Relaxed surfaces of ScTi3N4 (Cmmm)

Miller indices refer to the conventional cell with roughly a = 6.1 Å, b = 8.6 Å, c = 3.0 Å. A slab's termination, or an adsorbate's site, needn't be the most stable one. Unless it was free, the lattice is the bulk crystal's, which may come from another functional.

A (010) slab (12 N, 3 Sc and 9 Ti atoms), relaxed in r2SCAN with the first 8 atoms held:
24
Lattice="3.031 0 0 0 6.0774 0 0 0 25.659" pbc="T T F"
N 0 3.039 11.74
N 0 0 11.81
Ti 1.516 1.519 11.775
Ti 1.516 4.558 11.775
Ti 0 0 13.919
N 1.516 1.467 13.919
Sc 0 3.039 13.919
N 1.516 4.611 13.919
N 0 0 7.443
N 0 3.039 7.457
Ti 1.516 1.543 7.619
Ti 1.516 4.535 7.619
N 1.516 1.564 9.623
Ti 0 3.039 9.639
N 1.516 4.514 9.623
Sc 0 0 9.654
Ti 1.516 1.45 16.037
Ti 1.516 4.627 16.037
N 0 0 16.072
N 0 3.039 16.107
Ti 0 3.039 18.042
Sc 0 0 18.217
N 1.516 1.597 18.218
N 1.516 4.48 18.218

A (201) slab (20 N, 5 Sc and 15 Ti atoms), relaxed in r2SCAN:
40
Lattice="6.068 0 0 0.0034 6.068 0 0 0 23.5582" pbc="T T F"
Sc 1.507 1.506 7.438
N 6.026 6.022 7.434
N 3.067 3.065 7.459
N 6.032 3.066 7.474
N 3.069 6.031 7.474
Ti 4.528 1.539 7.636
Ti 1.542 4.527 7.636
Ti 4.556 4.554 7.614
Ti 3.013 0.03 9.634
N 1.542 1.541 9.618
N 4.533 1.541 9.643
Ti 0.032 3.013 9.634
Ti 3.019 3.017 9.631
N 1.544 4.532 9.643
N 4.531 4.529 9.578
Sc 0.014 0.014 9.651
N 3.016 3.014 11.741
N 0.028 0.028 11.817
N 3.012 0.03 11.779
Ti 1.522 1.521 11.779
Ti 4.556 1.521 11.779
N 0.032 3.012 11.779
Ti 1.523 4.555 11.779
Sc 4.557 4.555 11.779
Ti 0.024 0.024 13.927
Ti 3.011 0.029 13.924
N 1.502 1.501 13.941
N 4.578 1.5 13.915
Ti 0.031 3.011 13.924
Sc 3.03 3.028 13.908
N 1.503 4.577 13.915
N 4.584 4.581 13.98
Ti 4.584 1.502 15.923
Ti 1.505 4.583 15.923
Ti 4.559 4.556 15.944
Sc 1.537 1.536 16.12
N 3.089 3.087 16.124
N 6.046 3.079 16.084
N 3.082 6.044 16.084
N 6.048 6.044 16.099
